Relaxed surfaces of SnBaS (P4/nmm)

Miller indices refer to the conventional cell with roughly a = 4.5 Å, c = 9.9 Å. A slab's termination, or an adsorbate's site, needn't be the most stable one. Unless it was free, the lattice is the bulk crystal's, which may come from another functional.

A (001) slab (4 Ba, 4 S and 4 Sn atoms), relaxed in r2SCAN+rVV10 with the first 4 atoms held:
12
Lattice="4.3729 0 0 0 4.3729 0 0 0 32.713" pbc="T T F"
Sn 0 0 14.613
Sn 2.186 2.186 14.613
Ba 0 2.186 18.1
S 2.186 0 18.179
S 2.186 0 7.93
Ba 0 2.186 7.873
S 0 2.186 10.999
Ba 2.186 0 11.067
S 0 2.186 21.224
Ba 2.186 0 21.336
Sn 0 0 24.936
Sn 2.186 2.186 24.936

A (102) slab (10 Ba, 10 S and 10 Sn atoms), relaxed in r2SCAN+rVV10 with the first 16 atoms held:
30
Lattice="4.3729 0 0 0 13.4362 0 0 0 32.8382" pbc="T T F"
Sn 0 7.743 12.269
S 0 11.874 12.931
S 2.186 2.19 13.268
Sn 2.186 6.32 13.929
Ba 2.186 10.391 14.539
Ba 0 0.827 14.979
Sn 0 4.897 15.589
S 0 9.027 16.25
S 2.186 12.78 16.588
Sn 2.186 3.474 17.249
Ba 2.186 7.545 17.859
Ba 0 11.416 18.299
Sn 0 2.051 18.909
S 0 6.181 19.57
S 2.186 9.934 19.907
Sn 2.186 0.628 20.569
Ba 2.186 2.606 7.97
S 0 1.316 9.381
S 2.186 4.8 9.678
Sn 2.186 7.257 10.324
Sn 0 10.254 10.918
Ba 2.186 13.335 11.208
Ba 0 3.917 11.787
Ba 2.186 4.454 21.051
Ba 0 8.472 21.63
Sn 2.186 11.553 21.92
Sn 0 1.114 22.514
S 0 3.571 23.16
S 2.186 7.055 23.457
Ba 0 5.765 24.869
